Relaxed structures from a DFT study of these cases:
- a Ga dangling bond (backed by two As and one O) with added H near the interface of Al2O3 on Ga-terminated GaAs(001)
- a Ga dangling bond (backed by two As and one O) near the interface of Al2O3 on Ga-terminated GaAs(001)

They can include metastable forms and reference structures, such as a clean host or a free molecule. Learned potentials proposed many of the starting structures, and made any amorphous part.

A periodic cell (Al56As48Ga56H3O95, net moment 1 μB), relaxed in r2SCAN:
258
Lattice="11.3358 0 0 0 11.3358 0 -0.0466 0.1965 31.2178" pbc="T T T"
Ga 8.658 8.699 0.163
Ga 2.567 8.82 0.237
Ga 8.158 2.745 0.265
O 1.723 4.086 0.255
Ga 5.787 5.505 0.326
Ga 0.126 11.257 0.314
Ga 5.264 0.47 0.493
Ga 2.857 2.906 0.988
As 9.811 4.294 1.382
As 1.251 7.151 1.472
As 7.056 7.269 1.485
As 4.1 10.054 1.702
As 9.887 10.062 1.738
As 1.331 1.334 1.916
As 6.96 1.456 1.875
As 4.362 4.444 1.957
Ga 8.455 5.744 2.912
Ga 11.214 2.969 2.99
Ga 2.685 5.845 3.037
Ga 11.285 8.533 3.047
Ga 5.601 8.606 3.006
Ga 8.444 0.045 3.201
Ga 5.694 2.961 3.325
Ga 2.785 11.347 3.29
As 9.839 7.129 4.447
As 9.843 1.567 4.506
As 1.32 4.351 4.451
As 4.153 7.225 4.462
As 6.992 9.959 4.533
As 4.196 1.508 4.613
As 7.131 4.428 4.552
As 1.321 9.921 4.567
Ga 11.267 0.098 5.893
Ga 2.73 2.948 5.939
Ga 5.587 5.789 5.876
Ga 11.26 5.753 5.904
Ga 8.432 8.539 5.92
Ga 5.619 0.076 5.984
Ga 8.473 2.965 5.968
Ga 2.765 8.573 5.97
As 1.326 1.505 7.349
As 4.179 4.372 7.317
As 6.98 7.155 7.343
As 9.86 10.017 7.299
As 7.023 1.551 7.354
As 9.872 4.362 7.384
As 1.333 7.161 7.36
As 4.155 10.019 7.372
Ga 8.493 0.156 8.709
Ga 2.744 0.098 8.787
Ga 11.264 2.922 8.782
Ga 5.577 2.953 8.764
Ga 2.768 5.76 8.76
Ga 8.415 5.759 8.784
Ga 5.526 8.555 8.75
Ga 11.258 8.611 8.771
H 8.147 8.875 9.128
As 7.2 9.856 10.016
As 4.192 1.501 10.176
As 9.859 1.501 10.218
As 1.374 4.324 10.153
As 7.008 4.334 10.214
As 4.148 7.179 10.219
As 9.85 7.173 10.192
As 1.351 10.002 10.226
Ga 11.307 5.753 11.539
Ga 5.649 0.075 11.567
Ga 2.754 2.908 11.569
Ga 8.398 2.872 11.637
Ga 5.603 5.786 11.616
Ga 11.285 0.094 11.651
Ga 2.76 8.592 11.69
Ga 8.477 8.562 11.695
As 9.898 4.315 12.923
As 4.146 4.34 12.952
As 4.262 10.029 13.037
As 6.993 1.448 13.099
As 1.377 1.532 13.05
As 1.321 7.119 13.055
As 6.969 7.238 13.071
As 9.889 9.988 13.082
Ga 8.489 5.75 14.252
Ga 2.888 0.162 14.43
Ga 5.488 2.942 14.399
Ga 11.273 2.98 14.439
Ga 2.774 5.695 14.447
Ga -0.02 8.583 14.514
Ga 8.427 11.319 14.512
Ga 5.532 8.607 14.612
As 6.99 4.434 15.578
As 9.871 1.492 15.806
As 9.831 7.042 15.826
As 1.591 9.969 15.782
As 3.996 7.176 15.905
As 4.118 1.645 15.986
As 1.353 4.311 15.956
As 7.08 9.952 16.095
Ga 8.22 2.891 16.891
Ga 0.224 0.191 16.972
Ga 5.62 5.809 17.047
Ga 5.808 0.398 17.225
Ga 0.16 5.977 17.322
Ga 8.206 8.017 17.348
Ga 2.376 2.721 17.603
Ga 2.646 8.576 17.683
O 6.988 1.781 17.887
O 0.902 7.68 17.902
H 5.038 4.739 18.044
O 6.665 7.151 17.954
O 1.286 1.238 18.189
O 11.163 10.409 18.426
O 8.701 3.7 18.454
O 4.314 8.398 18.643
O 4.781 11.233 18.692
Al 11.104 8.702 18.812
O 11.251 5.088 18.926
O 9.427 8.004 18.863
O 2.822 3.886 18.998
O 2.312 9.981 19.221
Al 7.54 2.435 19.501
Al 5.818 7.621 19.54
Al 1.115 11.293 19.557
Al 10.025 3.877 19.676
Al 4.015 9.753 19.788
Al 5.206 0.79 20.11
O 6.387 3.78 20.084
Al 4.384 4.049 20.078
Al 1.382 4.754 20.123
O 4.918 6.062 20.218
O 6.918 0.757 20.319
O 9.13 2.31 20.311
O 0.338 3.17 20.346
O 1.881 6.603 20.279
O 7.34 6.912 20.404
O 6.073 9.309 20.435
Al 8.881 7.688 20.583
O -0.018 8.601 20.59
O 4.35 2.234 20.693
Al 7.233 5.2 20.808
O 10.896 11.285 20.772
O 9.046 4.915 20.861
O 1.856 0.885 21.003
Al 3.465 6.698 21.038
O 8.737 9.368 21.115
O 3.83 8.449 21.163
Al 7.331 10.503 21.202
O 4.28 11.017 21.187
O 3.081 4.657 21.271
Al 9.738 1.13 21.355
Al 0.576 7.076 21.411
Al 10.405 9.805 21.592
Al 0.899 2.212 21.668
O 0.314 5.293 21.656
Al 3.386 1.188 21.827
O 9.889 7.136 22.051
O 8.567 0.246 22.228
Al 5.018 9.281 22.247
Al 9.995 5.262 22.395
O 6.759 5.21 22.526
O 10.77 1.847 22.622
O 2.166 2.743 22.817
O 6.469 10.332 22.842
O 3.542 6.553 22.912
Al 2.976 4.487 23.029
O 1.051 7.685 23.02
O 6.035 7.875 23.031
O 6.674 2.112 23.26
O 9.023 3.855 23.314
Al 5.389 6.188 23.322
O 10.751 9.693 23.326
O 3.986 0.851 23.464
Al 7.232 3.797 23.507
O 4.627 4.372 23.615
O 3.723 9.407 23.607
Al 7.657 0.348 23.756
Al 10.648 7.621 23.829
Al 2.647 7.919 23.797
Al 9.842 2.457 24.005
O 10.636 5.825 24.029
Al 7.136 8.861 24.085
O 1.489 0.692 24.282
Al 5.336 1.623 24.275
Al 0.376 10.673 24.475
Al 3.077 10.895 24.464
Al 1.54 2.574 24.614
O 2.027 4.444 24.559
O 8.243 10.191 24.568
O 8.769 7.809 24.681
O 8.759 1.395 24.842
O 11.158 3.085 24.964
O 1.757 9.692 25.021
O 5.293 6.285 25.077
O 6.418 0.499 25.211
O 6.813 4.212 25.155
Al 5.002 4.455 25.405
Al 10.868 4.804 25.403
O 4.679 2.648 25.52
O 2.323 7.184 25.473
Al 9.476 9.385 25.507
O 11.014 8.171 25.575
O 6.108 8.957 25.62
O 10.603 10.781 25.827
O 3.982 11.394 25.946
Al 2.243 5.462 26.019
Al 1.329 8.463 26.236
O 9.387 5.129 26.332
Al 5.848 7.335 26.34
Al 7.789 1.152 26.42
O 2.028 2.308 26.377
Al 5.645 10.524 26.374
Al 8.958 7.097 26.502
Al 3.703 1.731 26.608
O 3.752 4.864 26.649
Al 7.6 4.569 26.712
O 0.624 5.234 26.741
O 7.334 6.504 26.816
O 7.921 2.783 27.042
O 8.866 8.91 27.098
O 4.608 7.231 27.585
Al 10.537 11.091 27.556
O 6.679 11.493 27.613
O 9.074 0.687 27.805
Al 0.862 2.301 27.775
O 6.049 4.526 27.8
O 2.085 9.015 27.758
O 4.828 9.835 27.853
O 0.701 0.556 28.02
O 10.673 3.162 27.992
O 9.943 6.917 27.995
Al 10.4 5.175 28.101
O 4.35 1.68 28.224
Al 4.508 5.536 28.263
Al 9.013 2.654 28.432
Al 3.743 8.535 28.394
O 11.005 9.698 28.509
O 8.629 4.515 28.753
Al 9.652 8.548 28.765
Al 4.828 11.313 28.775
Al 1.421 10.352 28.919
O 1.858 2.838 29.124
O 3.038 5.378 29.127
Al 7.69 11.456 29.22
Al 6.951 4.862 29.292
O 3.02 11.291 29.294
Al 3.135 1.719 29.539
O 0.1 5.348 29.582
O 5.687 6.041 29.731
O 8.421 9.842 29.711
Al 1.712 4.576 29.798
O 8.282 1.848 29.88
O 3.511 8.477 30.073
O 6.008 11.449 30.087
H 10.772 0.958 30.394
O 9.778 7.725 30.47
O 1.168 10.142 30.704
O 6.896 4.222 30.925
O 3.938 1.972 31.062
Ga 10.853 6.26 31.138

A periodic cell (Al56As48Ga56H3O95, charge +1), relaxed in r2SCAN:
258
Lattice="11.3358 0 0 0 11.3358 0 -0.0466 0.1965 31.2178" pbc="T T T"
Ga 8.655 8.695 0.149
Ga 2.568 8.814 0.223
Ga 8.156 2.74 0.251
O 1.714 4.079 0.263
Ga 5.784 5.5 0.311
Ga 0.128 11.25 0.301
Ga 5.263 0.462 0.483
Ga 2.855 2.895 0.978
As 9.811 4.287 1.373
As 1.251 7.144 1.463
As 7.056 7.26 1.475
As 4.095 10.047 1.697
As 9.886 10.056 1.725
As 1.329 1.325 1.91
As 6.961 1.451 1.865
As 4.362 4.436 1.944
Ga 8.453 5.735 2.892
Ga 11.216 2.962 2.974
Ga 2.679 5.83 3.015
Ga 11.277 8.524 3.024
Ga 5.598 8.592 2.98
Ga 8.451 0.044 3.179
Ga 5.692 2.951 3.306
Ga 2.78 11.337 3.282
As 1.321 4.34 4.442
As 9.84 7.116 4.434
As 4.152 7.213 4.445
As 9.845 1.559 4.5
As 7.135 4.411 4.539
As 6.993 9.951 4.505
As 4.197 1.498 4.603
As 1.298 9.919 4.554
Ga 5.573 5.756 5.84
Ga 5.643 0.072 5.949
Ga 11.258 0.097 5.896
Ga 2.729 2.935 5.923
Ga 11.259 5.741 5.888
Ga 8.439 8.546 5.875
Ga 2.74 8.556 5.926
Ga 8.475 2.952 5.959
As 1.335 1.493 7.349
As 4.184 4.35 7.311
As 1.336 7.146 7.346
As 7.025 7.113 7.304
As 4.137 10.028 7.322
As 9.856 9.983 7.303
As 7.035 1.526 7.35
As 9.877 4.35 7.376
Ga 5.302 8.295 8.495
Ga 8.533 0.149 8.692
Ga 2.746 5.721 8.744
Ga 2.743 0.085 8.8
Ga 5.591 2.935 8.755
Ga 11.274 2.918 8.776
Ga 8.429 5.725 8.795
Ga 11.276 8.596 8.761
H 6.385 9.27 9.604
As 4.192 1.505 10.174
As 9.879 1.502 10.219
As 1.359 4.323 10.162
As 7.013 4.318 10.211
As 4.12 7.134 10.234
As 9.842 7.186 10.171
As 1.344 10 10.224
As 7.281 10.247 10.392
Ga 2.759 2.918 11.577
Ga 8.414 2.875 11.641
Ga 5.631 5.774 11.624
Ga 11.299 5.773 11.55
Ga 11.301 0.105 11.667
Ga 5.602 0.168 11.672
Ga 2.754 8.611 11.689
Ga 8.53 8.578 11.704
As 9.904 4.324 12.925
As 4.155 4.35 12.953
As 6.986 7.261 13.047
As 4.258 10.032 13.048
As 1.389 1.544 13.058
As 7.01 1.495 13.144
As 1.33 7.13 13.055
As 9.924 9.996 13.106
Ga 8.495 5.767 14.248
Ga 2.893 0.172 14.446
Ga 5.492 2.976 14.433
Ga 11.285 2.995 14.449
Ga 2.785 5.705 14.452
Ga 0.004 8.59 14.54
Ga 8.441 11.322 14.53
Ga 5.55 8.613 14.619
As 7.002 4.465 15.587
As 9.882 1.505 15.809
As 9.84 7.048 15.826
As 1.605 9.979 15.796
As 4 7.196 15.9
As 4.126 1.655 15.993
As 1.367 4.322 15.96
As 7.089 9.958 16.1
Ga 8.23 2.909 16.893
Ga 0.231 0.2 16.98
Ga 5.62 5.829 17.051
Ga 5.819 0.409 17.235
Ga 0.169 5.985 17.329
Ga 8.213 8.017 17.357
Ga 2.383 2.725 17.616
Ga 2.644 8.598 17.713
O 7.002 1.791 17.877
O 0.902 7.692 17.899
H 5.031 4.751 18.024
O 6.665 7.165 17.952
O 1.295 1.242 18.191
O 11.169 10.414 18.424
O 8.708 3.714 18.452
O 4.317 8.405 18.638
O 4.785 11.249 18.692
Al 11.103 8.709 18.818
O 11.258 5.092 18.924
O 9.429 8.006 18.863
O 2.835 3.893 18.997
O 2.322 9.986 19.222
Al 7.543 2.437 19.501
Al 5.819 7.625 19.547
Al 1.119 11.295 19.566
Al 10.032 3.881 19.678
Al 4.033 9.759 19.794
Al 5.206 0.801 20.118
O 6.388 3.784 20.075
Al 4.387 4.054 20.09
Al 1.387 4.761 20.131
O 4.915 6.061 20.212
O 6.92 0.766 20.311
O 9.137 2.311 20.3
O 0.345 3.175 20.343
O 1.881 6.611 20.279
O 7.34 6.913 20.401
O 6.075 9.318 20.42
Al 8.88 7.689 20.588
O -0.018 8.606 20.591
O 4.351 2.243 20.703
Al 7.238 5.2 20.807
O 10.898 11.285 20.77
O 9.05 4.917 20.859
O 1.858 0.889 21.003
Al 3.465 6.702 21.04
O 8.736 9.37 21.112
O 3.844 8.45 21.159
Al 7.332 10.507 21.198
O 4.282 11.024 21.188
O 3.074 4.661 21.271
Al 9.74 1.133 21.352
Al 0.576 7.081 21.413
Al 10.402 9.809 21.596
Al 0.9 2.216 21.667
O 0.315 5.296 21.655
Al 3.385 1.195 21.835
O 9.892 7.138 22.051
O 8.569 0.247 22.222
Al 5.019 9.281 22.258
Al 9.996 5.262 22.396
O 6.759 5.208 22.522
O 10.771 1.851 22.618
O 2.172 2.74 22.816
O 6.47 10.333 22.836
O 3.544 6.557 22.911
Al 2.976 4.487 23.03
O 1.053 7.687 23.022
O 6.038 7.874 23.028
O 6.676 2.109 23.256
O 9.024 3.855 23.312
Al 5.39 6.187 23.322
O 10.751 9.693 23.328
O 3.987 0.849 23.468
Al 7.233 3.795 23.503
O 4.627 4.373 23.612
O 3.724 9.406 23.609
Al 7.659 0.347 23.753
Al 10.65 7.62 23.831
Al 2.648 7.919 23.801
Al 9.844 2.457 24.004
O 10.639 5.824 24.029
Al 7.142 8.855 24.085
O 1.491 0.691 24.282
Al 5.339 1.621 24.274
Al 0.378 10.672 24.476
Al 3.078 10.894 24.467
Al 1.541 2.571 24.615
O 2.026 4.442 24.558
O 8.245 10.189 24.563
O 8.772 7.807 24.679
O 8.76 1.395 24.84
O 11.16 3.082 24.963
O 1.758 9.69 25.024
O 5.294 6.283 25.077
O 6.421 0.497 25.21
O 6.812 4.209 25.15
Al 5 4.454 25.402
Al 10.871 4.802 25.401
O 4.681 2.648 25.518
O 2.324 7.182 25.475
Al 9.477 9.385 25.505
O 11.015 8.169 25.576
O 6.112 8.953 25.618
O 10.603 10.781 25.827
O 3.984 11.391 25.949
Al 2.244 5.46 26.017
Al 1.33 8.461 26.237
O 9.39 5.125 26.332
Al 5.85 7.332 26.34
Al 7.788 1.154 26.417
O 2.031 2.306 26.378
Al 5.646 10.519 26.369
Al 8.961 7.094 26.498
Al 3.707 1.731 26.606
Al 7.6 4.568 26.702
O 3.752 4.86 26.651
O 0.626 5.231 26.743
O 7.337 6.5 26.814
O 7.925 2.784 27.041
O 8.868 8.907 27.096
O 4.608 7.225 27.584
Al 10.538 11.089 27.555
O 6.673 11.495 27.614
O 9.07 0.681 27.806
Al 0.866 2.298 27.774
O 6.055 4.523 27.799
O 2.088 9.01 27.761
O 4.834 9.829 27.85
O 0.702 0.553 28.021
O 10.678 3.159 27.991
O 9.947 6.913 27.994
Al 10.407 5.17 28.095
O 4.354 1.681 28.223
Al 4.514 5.529 28.26
Al 9.017 2.655 28.43
Al 3.748 8.531 28.392
O 11.006 9.697 28.509
O 8.641 4.511 28.763
Al 9.656 8.544 28.756
Al 4.84 11.313 28.762
Al 1.426 10.351 28.909
O 1.857 2.829 29.131
O 3.065 5.351 29.155
Al 7.694 11.453 29.211
Al 6.962 4.865 29.285
O 3.028 11.283 29.291
Al 3.139 1.711 29.533
O 0.11 5.346 29.579
O 5.705 6.051 29.724
O 8.421 9.838 29.709
Al 1.718 4.565 29.802
O 8.287 1.845 29.879
O 3.52 8.461 30.074
O 6.011 11.445 30.086
H 10.769 0.962 30.394
O 9.779 7.72 30.468
O 1.172 10.138 30.699
O 6.894 4.219 30.921
O 3.935 1.962 31.063
Ga 10.853 6.256 31.124

A periodic cell (Al56As48Ga56H3O95, charge +1), relaxed in r2SCAN:
258
Lattice="11.3358 0 0 0 11.3358 0 -0.0466 0.1965 31.2178" pbc="T T T"
Ga 8.16 2.733 0.246
Ga 8.663 8.691 0.151
Ga 2.578 8.814 0.221
O 1.716 4.072 0.265
Ga 5.79 5.499 0.31
Ga 0.137 11.25 0.304
Ga 5.272 0.466 0.483
Ga 2.863 2.895 0.981
As 9.822 4.271 1.355
As 1.266 7.142 1.46
As 7.065 7.256 1.478
As 4.111 10.045 1.692
As 9.896 10.053 1.729
As 1.341 1.32 1.915
As 6.966 1.456 1.872
As 4.371 4.436 1.947
Ga 8.457 5.703 2.87
Ga 11.228 2.967 2.966
Ga 2.697 5.836 3.021
Ga 11.299 8.526 3.022
Ga 5.609 8.594 2.986
Ga 8.45 0.035 3.179
Ga 5.703 2.961 3.32
Ga 2.804 11.337 3.279
As 1.337 4.336 4.438
As 9.866 7.067 4.386
As 9.837 1.571 4.488
As 4.165 7.22 4.454
As 7.002 9.949 4.52
As 4.214 1.497 4.61
As 7.136 4.43 4.558
As 1.336 9.911 4.561
Ga 11.313 0.156 5.842
Ga 8.413 8.425 5.804
Ga 2.745 2.941 5.926
Ga 11.282 5.734 5.887
Ga 5.589 5.798 5.883
Ga 5.617 0.048 5.98
Ga 8.495 2.975 5.965
Ga 2.791 8.567 5.966
As 10.049 9.774 7.093
As 6.998 1.573 7.339
As 4.182 4.371 7.314
As 1.377 7.126 7.346
As 1.344 1.507 7.358
As 9.883 4.368 7.379
As 7.006 7.163 7.359
As 4.175 10.005 7.383
H 9.01 10.499 7.962
Ga 2.763 0.09 8.792
Ga 11.279 2.944 8.768
Ga 5.559 2.974 8.776
Ga 8.423 5.746 8.784
Ga 2.799 5.756 8.773
Ga 0.005 8.53 8.806
Ga 5.592 8.595 8.773
Ga 8.174 0.404 9.074
As 4.182 1.514 10.188
As 1.368 4.346 10.16
As 7.006 4.343 10.22
As 4.178 7.199 10.21
As 9.827 7.189 10.182
As 1.356 10.011 10.23
As 6.994 10.001 10.227
As 9.899 1.546 10.267
Ga 5.59 0.106 11.64
Ga 2.743 2.925 11.583
Ga 5.601 5.8 11.63
Ga 11.293 5.778 11.556
Ga 8.449 8.61 11.643
Ga 11.29 0.079 11.692
Ga 8.392 2.912 11.679
Ga 2.77 8.594 11.69
As 9.898 4.343 12.944
As 4.141 4.353 12.955
As 1.373 1.545 13.06
As 6.984 1.468 13.114
As 1.322 7.133 13.055
As 6.977 7.265 13.051
As 4.232 10.036 13.067
As 9.869 9.983 13.077
Ga 8.479 5.78 14.259
Ga 5.477 2.96 14.415
Ga 2.871 0.174 14.457
Ga 11.271 2.993 14.456
Ga 2.772 5.705 14.455
Ga 11.307 8.59 14.518
Ga 8.42 11.324 14.521
Ga 5.537 8.614 14.619
As 6.986 4.454 15.576
As 9.864 1.501 15.807
As 9.829 7.053 15.831
As 1.574 9.975 15.787
As 3.99 7.194 15.904
As 4.113 1.655 15.994
As 1.355 4.321 15.962
As 7.077 9.959 16.1
Ga 8.214 2.908 16.891
Ga 0.213 0.198 16.98
Ga 5.611 5.822 17.049
Ga 5.807 0.407 17.233
Ga 0.159 5.985 17.33
Ga 8.202 8.021 17.359
Ga 2.372 2.724 17.615
Ga 2.634 8.592 17.707
O 6.988 1.79 17.878
O 6.658 7.159 17.95
O 0.893 7.69 17.901
H 5.027 4.745 18.027
O 1.282 1.24 18.188
O 11.158 10.413 18.427
O 8.699 3.711 18.45
O 4.309 8.403 18.638
O 4.776 11.245 18.692
Al 11.094 8.708 18.818
O 11.249 5.091 18.924
O 9.42 8.005 18.865
O 2.825 3.89 18.997
O 2.313 9.984 19.218
Al 7.536 2.435 19.501
Al 5.812 7.622 19.544
Al 1.11 11.294 19.564
Al 10.024 3.879 19.675
Al 4.022 9.757 19.792
Al 5.2 0.797 20.117
O 6.382 3.782 20.077
Al 4.381 4.051 20.087
Al 1.38 4.758 20.129
O 4.909 6.06 20.212
O 6.915 0.762 20.312
O 9.13 2.308 20.299
O 0.338 3.173 20.341
O 1.876 6.608 20.278
O 7.334 6.911 20.4
O 6.069 9.314 20.424
Al 8.874 7.686 20.589
O -0.024 8.604 20.592
O 4.345 2.24 20.701
Al 7.233 5.198 20.806
O 10.893 11.284 20.772
O 9.045 4.915 20.859
O 1.853 0.887 21
Al 3.459 6.699 21.039
O 8.731 9.367 21.116
O 3.834 8.449 21.16
Al 7.328 10.504 21.198
O 4.275 11.021 21.188
O 3.071 4.659 21.27
Al 9.736 1.132 21.351
Al 0.571 7.079 21.412
Al 10.397 9.807 21.597
Al 0.895 2.214 21.665
O 0.311 5.293 21.655
Al 3.379 1.193 21.834
O 9.887 7.134 22.052
O 8.565 0.245 22.222
Al 5.015 9.279 22.253
Al 9.992 5.26 22.396
O 6.756 5.207 22.522
O 10.767 1.85 22.617
O 2.168 2.737 22.814
O 6.466 10.331 22.837
O 3.541 6.554 22.91
Al 2.973 4.485 23.028
O 1.049 7.684 23.021
O 6.035 7.872 23.027
O 6.674 2.107 23.255
O 9.021 3.853 23.312
Al 5.387 6.186 23.32
O 10.747 9.69 23.329
O 3.984 0.847 23.467
Al 7.23 3.792 23.501
O 4.624 4.37 23.61
O 3.722 9.403 23.608
Al 7.657 0.345 23.752
Al 10.647 7.617 23.831
Al 2.645 7.917 23.798
Al 9.842 2.455 24.004
O 10.636 5.822 24.029
Al 7.139 8.855 24.082
O 1.488 0.688 24.281
Al 5.337 1.619 24.272
Al 0.376 10.669 24.475
Al 3.076 10.892 24.466
Al 1.54 2.568 24.614
O 2.026 4.439 24.558
O 8.242 10.188 24.565
O 8.771 7.806 24.679
O 8.759 1.393 24.839
O 11.159 3.08 24.963
O 1.756 9.688 25.024
O 6.81 4.205 25.15
O 5.293 6.28 25.075
O 6.418 0.496 25.21
Al 4.998 4.451 25.399
Al 10.872 4.799 25.401
O 4.679 2.646 25.516
O 2.324 7.18 25.474
Al 9.475 9.383 25.504
O 11.013 8.165 25.578
O 6.111 8.95 25.617
O 10.602 10.778 25.827
O 3.983 11.388 25.948
Al 2.245 5.457 26.016
Al 1.33 8.458 26.236
O 9.391 5.122 26.333
Al 5.851 7.329 26.337
Al 7.789 1.152 26.416
O 2.031 2.303 26.378
Al 5.646 10.517 26.367
Al 8.963 7.092 26.498
Al 3.706 1.727 26.605
Al 7.6 4.565 26.699
O 3.753 4.859 26.652
O 0.627 5.229 26.742
O 7.338 6.497 26.812
O 7.927 2.782 27.042
O 8.869 8.905 27.098
O 4.61 7.222 27.584
Al 10.54 11.086 27.554
O 6.675 11.491 27.614
O 9.072 0.678 27.806
Al 0.868 2.294 27.774
O 6.06 4.52 27.802
O 2.09 9.007 27.76
O 4.836 9.827 27.85
O 0.704 0.549 28.022
O 10.681 3.156 27.992
O 9.947 6.909 27.996
Al 10.41 5.168 28.095
O 4.357 1.678 28.221
Al 4.52 5.526 28.261
Al 9.02 2.653 28.429
Al 3.751 8.53 28.39
O 11.009 9.695 28.51
O 8.648 4.507 28.768
Al 9.659 8.541 28.756
Al 4.845 11.311 28.762
Al 1.429 10.349 28.909
O 1.86 2.825 29.131
O 3.076 5.342 29.163
Al 7.699 11.449 29.209
Al 6.969 4.862 29.286
O 3.032 11.282 29.293
Al 3.143 1.71 29.533
O 0.119 5.346 29.577
O 5.714 6.051 29.725
O 8.426 9.834 29.712
Al 1.724 4.56 29.803
O 8.291 1.839 29.878
O 3.526 8.458 30.072
O 6.016 11.445 30.086
H 10.777 0.964 30.4
O 9.788 7.719 30.469
O 1.177 10.136 30.7
O 6.898 4.215 30.922
O 3.941 1.963 31.062
Ga 10.863 6.256 31.121
